Relaxed structures from a DFT study of these cases:
- tetrakis(ethylmethylamido)hafnium adsorbed on a full inhibitor layer of bis(dimethylamino)dimethylsilane (bound by SiMe2(NMe2)2 → SiC6H17N2* + ½ H2; 1.9 per nm²) on bare Ru(0001)
- the reaction Hf(NEtMe)4 → C12H31HfN4* + H* (by C-H scission; Hf(NEtMe)4 = tetrakis(ethylmethylamido)hafnium) at a full inhibitor layer of bis(dimethylamino)dimethylsilane (bound by SiMe2(NMe2)2 → SiC6H17N2* + ½ H2; 1.9 per nm²) on bare Ru(0001)
- the reaction Hf(NEtMe)4 → Hf(NEtMe)3* + NEtMe* (Hf(NEtMe)4 = tetrakis(ethylmethylamido)hafnium) at a full inhibitor layer of bis(dimethylamino)dimethylsilane (bound by SiMe2(NMe2)2 → SiC6H17N2* + ½ H2; 1.9 per nm²) on bare Ru(0001)
- the reaction [C6H17N2Si]* + Hf(NEtMe)4 → NEtMe* + [C6H17N2Si]Hf(NEtMe)3* (Hf(NEtMe)4 = tetrakis(ethylmethylamido)hafnium) at a full inhibitor layer of bis(dimethylamino)dimethylsilane (bound by SiMe2(NMe2)2 → SiC6H17N2* + ½ H2; 1.9 per nm²) on bare Ru(0001)
- tetrakis(ethylmethylamido)hafnium adsorbed on a full inhibitor layer of bis(dimethylamino)dimethylsilane (bound by SiMe2(NMe2)2 → SiC6H17N2* + ½ H2; 1.9 per nm²), less one molecule per cell, on bare Ru(0001)
- the reaction Hf(NEtMe)4 → C12H31HfN4* + H* (by C-H scission; Hf(NEtMe)4 = tetrakis(ethylmethylamido)hafnium) at a full inhibitor layer of bis(dimethylamino)dimethylsilane (bound by SiMe2(NMe2)2 → SiC6H17N2* + ½ H2; 1.9 per nm²), less one molecule per cell, on bare Ru(0001)
- the reaction Hf(NEtMe)4 → Hf(NEtMe)3* + NEtMe* (Hf(NEtMe)4 = tetrakis(ethylmethylamido)hafnium) at a full inhibitor layer of bis(dimethylamino)dimethylsilane (bound by SiMe2(NMe2)2 → SiC6H17N2* + ½ H2; 1.9 per nm²), less one molecule per cell, on bare Ru(0001)
- the reaction [C6H17N2Si]* + Hf(NEtMe)4 → NEtMe* + [C6H17N2Si]Hf(NEtMe)3* (Hf(NEtMe)4 = tetrakis(ethylmethylamido)hafnium) at a full inhibitor layer of bis(dimethylamino)dimethylsilane (bound by SiMe2(NMe2)2 → SiC6H17N2* + ½ H2; 1.9 per nm²), less one molecule per cell, on bare Ru(0001)

They can include metastable forms and reference structures, such as a clean host or a free molecule. Learned potentials proposed many of the starting structures, and made any amorphous part.

A slab (C24H66HfN8Ru100Si2), relaxed in r2SCAN+rVV10 with the first 50 atoms held:
201
Lattice="13.485 0 0 -6.7425 11.6784 0 0 0 30" pbc="T T F"
Ru 0 1.557 6
Ru 2.697 1.557 6
Ru 5.394 1.557 6
Ru 8.091 1.557 6
Ru 10.788 1.557 6
Ru -1.349 3.893 6
Ru 1.348 3.893 6
Ru 4.045 3.893 6
Ru 6.742 3.893 6
Ru 9.439 3.893 6
Ru -2.697 6.229 6
Ru 0 6.229 6
Ru 2.697 6.229 6
Ru 5.394 6.229 6
Ru 8.091 6.229 6
Ru -4.046 8.564 6
Ru -1.349 8.564 6
Ru 1.348 8.564 6
Ru 4.045 8.564 6
Ru 6.742 8.564 6
Ru -5.394 10.9 6
Ru -2.697 10.9 6
Ru 0 10.9 6
Ru 2.697 10.9 6
Ru 5.394 10.9 6
Ru 1.348 0.779 8.126
Ru 4.045 0.779 8.126
Ru 6.742 0.779 8.126
Ru 9.439 0.779 8.126
Ru 12.136 0.779 8.126
Ru 0 3.114 8.126
Ru 2.697 3.114 8.126
Ru 5.394 3.114 8.126
Ru 8.091 3.114 8.126
Ru 10.788 3.114 8.126
Ru -1.349 5.45 8.126
Ru 1.348 5.45 8.126
Ru 4.045 5.45 8.126
Ru 6.742 5.45 8.126
Ru 9.439 5.45 8.126
Ru -2.697 7.786 8.126
Ru 0 7.786 8.126
Ru 2.697 7.786 8.126
Ru 5.394 7.786 8.126
Ru 8.091 7.786 8.126
Ru -4.046 10.121 8.126
Ru -1.349 10.121 8.126
Ru 1.348 10.121 8.126
Ru 4.045 10.121 8.126
Ru 6.742 10.121 8.126
Ru 2.69 1.556 10.248
Ru 8.085 1.557 10.24
Ru 9.446 3.893 10.247
Ru -4.043 8.566 10.249
Ru -1.347 8.567 10.24
Ru 1.345 8.566 10.25
Ru 6.745 8.567 10.246
Ru -5.394 10.903 10.24
Ru 2.694 10.9 10.248
Ru 5.393 10.905 10.246
Ru -0.009 1.563 10.271
Ru 5.395 1.559 10.251
Ru 10.802 1.559 10.253
Ru -1.341 3.886 10.254
Ru 1.343 3.887 10.26
Ru 4.057 3.89 10.258
Ru 6.732 3.899 10.277
Ru -2.698 6.23 10.26
Ru -0.003 6.231 10.254
Ru 2.701 6.223 10.253
Ru 5.398 6.221 10.25
Ru 8.088 6.227 10.256
Ru 4.042 8.568 10.253
Ru -2.695 10.902 10.251
Ru -0.003 10.899 10.258
Ru 4.034 0.749 12.287
Ru 6.757 0.746 12.295
Ru 1.39 0.77 12.285
Ru 9.405 0.755 12.27
Ru 2.678 3.095 12.277
Ru 8.1 3.111 12.272
Ru 10.739 3.107 12.337
Ru -1.362 5.482 12.296
Ru 1.342 5.482 12.277
Ru 4.011 5.468 12.344
Ru 9.446 5.477 12.287
Ru -2.697 7.789 12.305
Ru -0.001 7.79 12.296
Ru 2.669 7.803 12.292
Ru 5.385 7.824 12.274
Ru 8.133 7.819 12.284
Ru -4.056 10.13 12.296
Ru -1.347 10.121 12.308
Ru 1.347 10.124 12.314
Ru 4.031 10.089 12.289
Ru 6.761 10.092 12.279
Ru 12.14 0.731 12.373
Ru 0.012 3.135 12.416
Ru 5.4 3.083 12.381
Ru 6.762 5.487 12.38
C 10.373 2.928 14.45
H -1.506 5.036 14.52
C 3.811 5.573 14.488
N 12.176 0.564 14.631
H 5.623 7.55 14.585
H 0.813 0.37 14.693
H 4.157 1.32 14.747
H 9.521 2.288 14.713
H 3.291 2.854 14.653
N 5.39 3.029 14.65
N -0.228 3.329 14.744
N 6.723 5.71 14.655
H 7.388 7.714 14.711
H -1.94 9.791 14.744
H 4.385 10.406 14.687
H 2.887 5.106 14.834
H 0.217 5.394 14.807
H 8.806 5.897 14.85
H 3.764 6.613 14.832
H 6.659 10.541 14.795
H 10.092 0.153 14.855
H 6.38 1.191 14.897
H 7.457 2.578 14.856
H 10.183 3.911 14.89
C 6.524 7.124 15.045
C 4.153 2.361 15.097
H 8.197 4.258 15.098
C -0.605 4.723 15.074
H 1.495 7.52 15.101
H 1.555 9.991 15.093
C 4.316 11.41 15.134
C 6.662 11.591 15.122
C 6.493 2.234 15.223
Si 11.891 2.253 15.177
Si 5.288 4.758 15.171
H 1.397 2.084 15.301
H 1.72 3.818 15.309
C 7.99 5.304 15.286
H -2.406 7.481 15.284
H -0.102 8.182 15.399
C 0.98 3.056 15.542
H -3.421 10.362 15.528
C -2.372 10.079 15.726
C 0.902 8.086 15.825
H -3.927 7.997 15.98
H -1.84 10.988 16.045
H -0.815 4.839 16.146
H 6.439 7.226 16.138
C 1.533 9.446 16.061
H 4.062 2.359 16.194
C -2.873 7.8 16.24
H 4.372 11.301 16.226
H 6.717 11.612 16.22
H 8.282 0.388 16.289
H 6.477 2.261 16.321
H 7.965 5.486 16.369
H 2.591 9.312 16.351
H 0.767 3.113 16.618
H 0.841 7.497 16.748
N -2.252 9.018 16.704
H -3.167 5.745 16.843
C 11.81 2.188 17.061
C 5.334 4.722 17.057
N 0.844 10.229 17.069
C 1.467 11.523 17.245
C -2.789 6.68 17.26
H 10.859 1.74 17.359
H 4.439 4.229 17.446
H 5.317 5.743 17.447
H -0.875 1.621 17.544
H -1.66 3.198 17.48
H 6.202 4.219 17.488
H -1.754 6.523 17.575
H 2.493 11.433 17.64
H 7.636 0.465 17.938
H -3.265 11.479 17.892
H 0.622 5.728 18.14
Hf -0.835 9.596 18.05
H -3.374 6.919 18.152
H 4.217 1.312 18.46
C 3.99 0.267 18.735
H 1.7 7.874 18.863
N -1.551 11.216 19.09
C 0.912 5.895 19.18
H 1.897 5.446 19.334
N -0.316 8.072 19.301
C 0.949 7.391 19.496
H 3.281 0.307 19.576
H 0.203 5.365 19.818
H 6.146 1.193 19.956
H 1.063 10.94 19.964
C 5.84 0.166 20.227
H -1.668 6.67 20.181
H -2.212 8.344 20.168
C -1.324 7.708 20.278
H 1.288 7.526 20.538
C 0.307 11.082 20.743
H 5.116 0.283 21.051
H 0.024 10.096 21.115
H -0.957 7.843 21.309
H 0.777 11.634 21.559

A slab (C24H66HfN8Ru100Si2), relaxed in r2SCAN+rVV10 with the first 50 atoms held:
201
Lattice="13.485 0 0 -6.7425 11.6784 0 0 0 30" pbc="T T F"
Ru 0 1.557 6
Ru 2.697 1.557 6
Ru 5.394 1.557 6
Ru 8.091 1.557 6
Ru 10.788 1.557 6
Ru -1.349 3.893 6
Ru 1.348 3.893 6
Ru 4.045 3.893 6
Ru 6.742 3.893 6
Ru 9.439 3.893 6
Ru -2.697 6.229 6
Ru 0 6.229 6
Ru 2.697 6.229 6
Ru 5.394 6.229 6
Ru 8.091 6.229 6
Ru -4.046 8.564 6
Ru -1.349 8.564 6
Ru 1.348 8.564 6
Ru 4.045 8.564 6
Ru 6.742 8.564 6
Ru -5.394 10.9 6
Ru -2.697 10.9 6
Ru 0 10.9 6
Ru 2.697 10.9 6
Ru 5.394 10.9 6
Ru 1.348 0.779 8.126
Ru 4.045 0.779 8.126
Ru 6.742 0.779 8.126
Ru 9.439 0.779 8.126
Ru 12.136 0.779 8.126
Ru 0 3.114 8.126
Ru 2.697 3.114 8.126
Ru 5.394 3.114 8.126
Ru 8.091 3.114 8.126
Ru 10.788 3.114 8.126
Ru -1.349 5.45 8.126
Ru 1.348 5.45 8.126
Ru 4.045 5.45 8.126
Ru 6.742 5.45 8.126
Ru 9.439 5.45 8.126
Ru -2.697 7.786 8.126
Ru 0 7.786 8.126
Ru 2.697 7.786 8.126
Ru 5.394 7.786 8.126
Ru 8.091 7.786 8.126
Ru -4.046 10.121 8.126
Ru -1.349 10.121 8.126
Ru 1.348 10.121 8.126
Ru 4.045 10.121 8.126
Ru 6.742 10.121 8.126
Ru 2.691 1.557 10.25
Ru 8.083 1.554 10.243
Ru -1.339 3.891 10.242
Ru 9.444 3.897 10.242
Ru -4.042 8.564 10.248
Ru -1.349 8.567 10.24
Ru 6.746 8.564 10.241
Ru -5.393 10.902 10.235
Ru -2.693 10.901 10.248
Ru 5.391 10.902 10.242
Ru -0.008 1.565 10.272
Ru 5.397 1.56 10.257
Ru 10.805 1.557 10.252
Ru 1.34 3.885 10.264
Ru 4.052 3.89 10.258
Ru 6.727 3.9 10.277
Ru -2.7 6.233 10.257
Ru -0.003 6.23 10.259
Ru 2.7 6.223 10.252
Ru 5.397 6.22 10.251
Ru 8.087 6.224 10.252
Ru 1.346 8.57 10.258
Ru 4.042 8.569 10.251
Ru -0.001 10.902 10.26
Ru 2.693 10.903 10.262
Ru 4.044 0.744 12.284
Ru 6.74 0.747 12.299
Ru 1.39 0.771 12.286
Ru 9.439 0.79 12.314
Ru 2.667 3.096 12.282
Ru 8.089 3.129 12.267
Ru 10.74 3.085 12.302
Ru -1.363 5.476 12.302
Ru 1.34 5.474 12.281
Ru 4.007 5.473 12.343
Ru 9.443 5.475 12.284
Ru -2.701 7.792 12.304
Ru -0.001 7.793 12.296
Ru 2.671 7.799 12.292
Ru 5.387 7.825 12.271
Ru 8.131 7.812 12.28
Ru -4.054 10.126 12.292
Ru -1.346 10.123 12.308
Ru 1.345 10.118 12.32
Ru 4.034 10.087 12.292
Ru 6.768 10.082 12.267
Ru 12.178 0.701 12.373
Ru -0.019 3.144 12.418
Ru 5.38 3.088 12.383
Ru 6.765 5.483 12.385
C 10.162 2.351 14.237
H 9.644 1.353 14.329
H -2.086 4.772 14.466
C 3.801 5.613 14.487
H 0.978 0.751 14.59
H 3.186 2.974 14.648
H -0.445 5.481 14.614
H 5.652 7.55 14.582
N 12.35 0.487 14.656
N 5.306 3.047 14.652
N -0.495 3.367 14.742
N 6.728 5.7 14.664
H 7.418 7.697 14.716
H -2.119 9.691 14.732
H 3.988 1.398 14.757
H 9.505 3.038 14.778
H 2.879 5.139 14.832
H 3.752 6.654 14.825
H 4.998 10.154 14.789
H 7.175 10.77 14.836
H 6.227 1.172 14.886
H 7.352 2.522 14.895
H 8.818 5.838 14.876
H 1.507 9.804 14.909
C -1.117 4.691 14.984
C 6.547 7.118 15.049
H 3.676 11.305 14.979
C 0.225 0.136 15.1
Si 11.759 2.11 15.113
C 4.031 2.442 15.095
H 8.156 4.22 15.146
H 1.31 7.331 15.085
C 6.368 2.204 15.234
Si 5.267 4.779 15.171
C 4.72 11.122 15.225
H 1.33 4.191 15.341
C 7.981 5.276 15.313
H -0.243 8.125 15.308
H 1.273 2.432 15.461
H -2.603 7.433 15.456
C 0.701 3.34 15.606
H -3.514 10.375 15.581
C -2.466 10.056 15.721
C 0.747 7.987 15.756
H 8.326 0.257 15.939
C 1.467 9.313 15.908
H -1.876 10.959 15.94
H -1.282 4.873 16.056
H 6.457 7.225 16.141
H 0.336 0.253 16.19
H 3.936 2.458 16.191
H -4.062 8.048 16.206
H 2.524 9.135 16.184
H 6.329 2.209 16.332
H 4.835 11.067 16.316
H 7.946 5.472 16.393
C -3 7.831 16.412
H 0.427 3.435 16.666
H 0.63 7.469 16.715
N -2.315 9.054 16.757
N 0.844 10.194 16.875
C 1.528 11.465 16.935
C 11.541 2.136 16.983
C 5.319 4.738 17.057
H -3.359 5.847 17.191
H 10.67 1.538 17.26
H 11.354 3.154 17.338
H 2.563 11.351 17.295
H 4.41 4.274 17.449
H 12.4 1.75 17.538
H 6.172 4.202 17.481
H 5.341 5.756 17.453
C -2.893 6.784 17.504
H 7.755 0.481 17.604
H -1.846 6.585 17.749
H -3.195 11.617 17.834
Hf -0.806 9.684 17.971
H 4.31 1.461 18.336
H 0.634 5.799 18.267
H -3.388 7.122 18.418
C 4.098 0.423 18.643
H 1.744 8.009 18.713
N -1.426 11.38 18.953
C 1.012 6.06 19.259
N -0.236 8.23 19.282
H 2.013 5.636 19.364
C 1.049 7.577 19.44
H 3.428 0.481 19.515
H 6.364 1.381 19.647
H 1.218 11.068 19.688
C 6.048 0.384 20.005
H 0.37 5.581 20.001
H -1.516 6.879 20.332
C -1.173 7.923 20.346
H -2.069 8.549 20.259
H 1.462 7.805 20.439
C 0.522 11.298 20.5
H 5.379 0.578 20.859
H 0.233 10.355 20.966
H 7.807 0.214 21.237
H -0.737 8.116 21.339

A slab (C24H66HfN8Ru100Si2), relaxed in r2SCAN+rVV10 with the first 50 atoms held:
201
Lattice="13.485 0 0 -6.7425 11.6784 0 0 0 30" pbc="T T F"
Ru 0 1.557 6
Ru 2.697 1.557 6
Ru 5.394 1.557 6
Ru 8.091 1.557 6
Ru 10.788 1.557 6
Ru -1.349 3.893 6
Ru 1.348 3.893 6
Ru 4.045 3.893 6
Ru 6.742 3.893 6
Ru 9.439 3.893 6
Ru -2.697 6.229 6
Ru 0 6.229 6
Ru 2.697 6.229 6
Ru 5.394 6.229 6
Ru 8.091 6.229 6
Ru -4.046 8.564 6
Ru -1.349 8.564 6
Ru 1.348 8.564 6
Ru 4.045 8.564 6
Ru 6.742 8.564 6
Ru -5.394 10.9 6
Ru -2.697 10.9 6
Ru 0 10.9 6
Ru 2.697 10.9 6
Ru 5.394 10.9 6
Ru 1.348 0.779 8.126
Ru 4.045 0.779 8.126
Ru 6.742 0.779 8.126
Ru 9.439 0.779 8.126
Ru 12.136 0.779 8.126
Ru 0 3.114 8.126
Ru 2.697 3.114 8.126
Ru 5.394 3.114 8.126
Ru 8.091 3.114 8.126
Ru 10.788 3.114 8.126
Ru -1.349 5.45 8.126
Ru 1.348 5.45 8.126
Ru 4.045 5.45 8.126
Ru 6.742 5.45 8.126
Ru 9.439 5.45 8.126
Ru -2.697 7.786 8.126
Ru 0 7.786 8.126
Ru 2.697 7.786 8.126
Ru 5.394 7.786 8.126
Ru 8.091 7.786 8.126
Ru -4.046 10.121 8.126
Ru -1.349 10.121 8.126
Ru 1.348 10.121 8.126
Ru 4.045 10.121 8.126
Ru 6.742 10.121 8.126
Ru 2.689 1.557 10.242
Ru 5.395 1.561 10.249
Ru 8.087 1.558 10.238
Ru 9.447 3.892 10.248
Ru -2.696 6.227 10.249
Ru 5.395 6.221 10.25
Ru -1.348 8.57 10.241
Ru 1.347 8.564 10.25
Ru 6.742 8.568 10.244
Ru -5.397 10.907 10.235
Ru -0.001 10.901 10.244
Ru 2.693 10.899 10.244
Ru 5.393 10.904 10.247
Ru -0.011 1.561 10.275
Ru 10.8 1.56 10.254
Ru -1.341 3.884 10.258
Ru 1.344 3.886 10.261
Ru 4.058 3.893 10.257
Ru 6.735 3.899 10.274
Ru -0.002 6.229 10.252
Ru 2.702 6.221 10.254
Ru 8.088 6.228 10.252
Ru -4.045 8.565 10.25
Ru 4.042 8.566 10.251
Ru -2.693 10.901 10.254
Ru 6.753 0.748 12.292
Ru 1.39 0.766 12.285
Ru 4.034 0.752 12.288
Ru 9.396 0.76 12.267
Ru 2.68 3.096 12.272
Ru 8.101 3.108 12.271
Ru 10.742 3.117 12.348
Ru -1.354 5.484 12.289
Ru 1.336 5.481 12.281
Ru 4.013 5.47 12.35
Ru 9.447 5.477 12.284
Ru -2.692 7.776 12.337
Ru 0.012 7.779 12.301
Ru 2.662 7.802 12.297
Ru 5.384 7.825 12.271
Ru 8.115 7.813 12.279
Ru -4.067 10.141 12.317
Ru -1.33 10.134 12.325
Ru 1.345 10.117 12.307
Ru 4.028 10.082 12.284
Ru 6.757 10.093 12.279
Ru 12.124 0.726 12.375
Ru 0.018 3.119 12.412
Ru 5.414 3.089 12.369
Ru 6.768 5.489 12.377
H -2.676 9.347 13.363
H 3.312 2.945 14.499
C 10.417 3.018 14.476
C 3.819 5.586 14.503
N 12.053 0.536 14.643
N 5.399 3.062 14.641
H -1.303 4.973 14.639
H 5.658 7.557 14.643
N 6.755 5.72 14.67
H 7.419 7.72 14.678
H 4.13 10.458 14.664
H 0.659 0.196 14.785
H 9.938 0.279 14.785
H 4.114 1.393 14.758
H 9.523 2.445 14.752
N -0.149 3.199 14.768
H 2.903 5.095 14.844
H 8.845 5.842 14.804
H 3.744 6.628 14.835
H 6.397 10.434 14.798
H 6.32 1.195 14.929
H 7.441 2.543 14.878
H 10.3 4.021 14.896
H 0.43 5.224 14.879
H -1.157 7.365 14.94
C 4.122 2.455 15.041
H 1.222 10.551 15.038
H 1.498 1.903 15.072
H 8.198 4.233 15.092
C 6.576 7.131 15.066
C 4.12 11.469 15.103
C 6.462 2.238 15.242
Si 11.887 2.234 15.183
C -0.418 4.594 15.164
Si 5.31 4.786 15.166
H -3.751 7.853 15.158
H -3.981 10.623 15.154
C 6.466 11.469 15.165
C 8.021 5.285 15.276
C 1.052 2.79 15.516
H 1.775 3.6 15.461
H 0.446 9.113 15.63
C -3.387 8.678 15.772
H -5.276 9.626 15.797
C -4.226 9.877 15.934
C 1.115 9.927 15.942
C -1.486 7.34 15.995
H 3.939 2.544 16.122
H -2.141 6.475 16.126
H 6.547 7.235 16.162
H 2.093 9.48 16.176
H 4.13 11.365 16.198
H 6.435 2.288 16.34
H -0.574 4.677 16.251
N -2.203 8.572 16.316
H 6.47 11.452 16.267
H 8.031 5.477 16.36
H 0.83 2.612 16.578
H -0.617 7.216 16.648
H 8.344 0.777 16.655
H 4.591 0.417 16.834
H -4.081 10.334 16.917
C 11.79 2.154 17.076
C 5.379 4.736 17.059
N 0.57 10.677 17.068
H 10.799 1.78 17.352
H 5.364 5.757 17.449
C 8.186 0.071 17.486
H -1.608 3.153 17.511
H 4.494 4.238 17.465
H 6.26 4.239 17.473
H 12.53 1.516 17.565
H 3.083 0.708 17.687
Hf -1.101 9.797 17.739
H 2.439 11.329 17.708
C 4.163 0.577 17.835
H 4.57 1.531 18.203
H 6.727 1.307 18.509
H -2.799 7.189 18.496
C 7.679 0.814 18.708
N -2.238 11.151 18.711
H 8.398 1.576 19.011
H 1.61 9.127 18.996
N -0.401 8.538 19.164
H 1.377 7.42 19.414
H 7.533 0.13 19.549
C -2.683 7.601 19.5
H -3.12 8.605 19.509
C 0.99 8.437 19.57
H 2.155 0.565 19.802
H -0.814 6.6 19.849
C -1.225 7.619 19.932
H -4.601 10.486 19.963
C -2.618 11.354 20.095
H -3.272 6.987 20.182
C -4.127 11.402 20.322
H 4.574 0.611 20.465
H 1.113 8.67 20.638
H -2.184 10.544 20.687
H -1.163 7.88 21.001
H -4.349 11.509 21.385

A slab (C24H66HfN8Ru100Si2), relaxed in r2SCAN+rVV10 with the first 50 atoms held:
201
Lattice="13.485 0 0 -6.7425 11.6784 0 0 0 30" pbc="T T F"
Ru 0 1.557 6
Ru 2.697 1.557 6
Ru 5.394 1.557 6
Ru 8.091 1.557 6
Ru 10.788 1.557 6
Ru -1.349 3.893 6
Ru 1.348 3.893 6
Ru 4.045 3.893 6
Ru 6.742 3.893 6
Ru 9.439 3.893 6
Ru -2.697 6.229 6
Ru 0 6.229 6
Ru 2.697 6.229 6
Ru 5.394 6.229 6
Ru 8.091 6.229 6
Ru -4.046 8.564 6
Ru -1.349 8.564 6
Ru 1.348 8.564 6
Ru 4.045 8.564 6
Ru 6.742 8.564 6
Ru -5.394 10.9 6
Ru -2.697 10.9 6
Ru 0 10.9 6
Ru 2.697 10.9 6
Ru 5.394 10.9 6
Ru 1.348 0.779 8.126
Ru 4.045 0.779 8.126
Ru 6.742 0.779 8.126
Ru 9.439 0.779 8.126
Ru 12.136 0.779 8.126
Ru 0 3.114 8.126
Ru 2.697 3.114 8.126
Ru 5.394 3.114 8.126
Ru 8.091 3.114 8.126
Ru 10.788 3.114 8.126
Ru -1.349 5.45 8.126
Ru 1.348 5.45 8.126
Ru 4.045 5.45 8.126
Ru 6.742 5.45 8.126
Ru 9.439 5.45 8.126
Ru -2.697 7.786 8.126
Ru 0 7.786 8.126
Ru 2.697 7.786 8.126
Ru 5.394 7.786 8.126
Ru 8.091 7.786 8.126
Ru -4.046 10.121 8.126
Ru -1.349 10.121 8.126
Ru 1.348 10.121 8.126
Ru 4.045 10.121 8.126
Ru 6.742 10.121 8.126
Ru 2.686 1.557 10.242
Ru 8.09 1.559 10.236
Ru 2.704 6.217 10.248
Ru 5.396 6.217 10.249
Ru -4.045 8.554 10.241
Ru -1.347 8.584 10.24
Ru 4.042 8.566 10.247
Ru 6.747 8.569 10.241
Ru -5.41 10.911 10.238
Ru -0.011 10.9 10.234
Ru 2.694 10.899 10.246
Ru 5.39 10.9 10.246
Ru -0.011 1.563 10.27
Ru 5.395 1.556 10.254
Ru 10.801 1.559 10.254
Ru -1.343 3.884 10.26
Ru 1.346 3.887 10.255
Ru 4.056 3.893 10.256
Ru 6.733 3.9 10.271
Ru 9.443 3.888 10.255
Ru -2.698 6.228 10.268
Ru -0.005 6.227 10.26
Ru 8.091 6.227 10.252
Ru 1.345 8.567 10.252
Ru -2.678 10.906 10.253
Ru 6.767 0.746 12.307
Ru 1.375 0.785 12.277
Ru 4.018 0.793 12.294
Ru 9.401 0.751 12.269
Ru 2.689 3.086 12.274
Ru 8.091 3.102 12.272
Ru -1.358 5.452 12.288
Ru 1.348 5.472 12.276
Ru 4.014 5.465 12.347
Ru 9.437 5.46 12.288
Ru -2.677 7.78 12.344
Ru 0.045 7.758 12.298
Ru 2.682 7.797 12.284
Ru 5.39 7.824 12.267
Ru 8.099 7.8 12.264
Ru -4.092 10.139 12.279
Ru 1.369 10.124 12.294
Ru 4.013 10.083 12.287
Ru 6.733 10.093 12.273
Ru 12.133 0.729 12.372
Ru 0.022 3.125 12.409
Ru 5.407 3.098 12.38
Ru 10.74 3.11 12.35
Ru 6.772 5.493 12.38
Ru -1.411 10.072 12.452
H -1.34 11.663 13.369
H -2.559 8.106 14.153
H -4.335 9.893 14.221
C -2.187 9.237 14.321
C 10.436 2.994 14.482
C 3.828 5.586 14.495
H 0.685 8.998 14.524
N 12.135 0.551 14.646
H -1.319 5.03 14.597
H -0.237 7.46 14.561
H 5.621 7.599 14.568
H 0.757 0.259 14.719
H 7.56 2.71 14.731
H 3.401 2.846 14.739
N 5.48 3.102 14.676
N -0.142 3.253 14.748
N 6.757 5.784 14.668
H 7.382 7.799 14.676
H 4.251 10.447 14.708
H 9.558 2.404 14.77
H 2.926 5.078 14.843
H 0.426 5.278 14.828
H 3.729 6.627 14.826
H 6.529 10.47 14.789
H 10.031 0.246 14.85
H 4.325 1.361 14.902
H 10.302 3.996 14.9
H 8.834 6.031 14.868
C -3.423 9.934 14.873
H 6.535 1.308 14.984
C 6.533 7.198 15.031
H 1.496 1.961 15.112
H 8.276 4.378 15.127
C -0.426 4.655 15.12
C -0.035 8.406 15.119
H -3.218 10.979 15.104
C 4.23 11.458 15.146
C 6.584 11.513 15.136
Si 11.928 2.249 15.192
C 4.286 2.414 15.196
C 6.642 2.374 15.214
Si 5.331 4.826 15.184
H 1.809 3.677 15.343
C 8.033 5.417 15.306
N -1.258 9.116 15.397
C 1.076 2.888 15.491
H -3.785 9.431 15.785
H 0.48 8.098 16.046
H 1.331 10.646 15.973
H 6.455 7.323 16.122
H -0.584 4.761 16.202
H -2.107 6.785 16.223
H 4.271 11.361 16.24
H 6.634 11.512 16.236
H 4.22 2.481 16.291
H 6.728 2.493 16.302
H 7.998 5.606 16.387
H 0.886 2.805 16.57
H 8.258 0.55 16.709
C 1.413 11.158 16.936
H 4.291 0.426 17.141
C 11.862 2.181 17.081
C 5.371 4.821 17.074
H -3.015 5.544 17.088
H 2.555 0.112 17.231
C -2.571 6.538 17.181
H 10.884 1.798 17.386
H 5.402 5.849 17.443
H -3.387 7.248 17.35
Hf -1.236 9.549 17.413
H 2.353 10.836 17.412
H -1.535 3.185 17.506
H 6.215 4.288 17.519
H 4.454 4.38 17.473
H -0.861 1.557 17.556
C 3.501 0.04 17.794
N 0.275 10.866 17.782
H -0.793 5.796 18.147
N -2.943 10.355 18.182
C -1.569 6.564 18.324
H 6.037 1.655 18.544
H 7.798 1.812 18.494
N -0.945 7.857 18.52
H 3.435 0.728 18.649
H -4.947 9.911 18.615
C 6.966 1.361 19.036
H -3.77 8.692 19.106
C -3.944 9.771 19.055
C 0.341 11.517 19.082
H -2.075 6.257 19.256
H 0.789 7.085 19.465
C -0.016 7.817 19.634
H 1.282 11.243 19.59
H -0.472 11.126 19.708
H 0.454 8.79 19.787
H 6.966 1.777 20.046
C -3.935 10.33 20.476
H -4.149 11.4 20.492
H -0.52 7.533 20.57
H -2.956 10.171 20.934
H -4.688 9.833 21.091
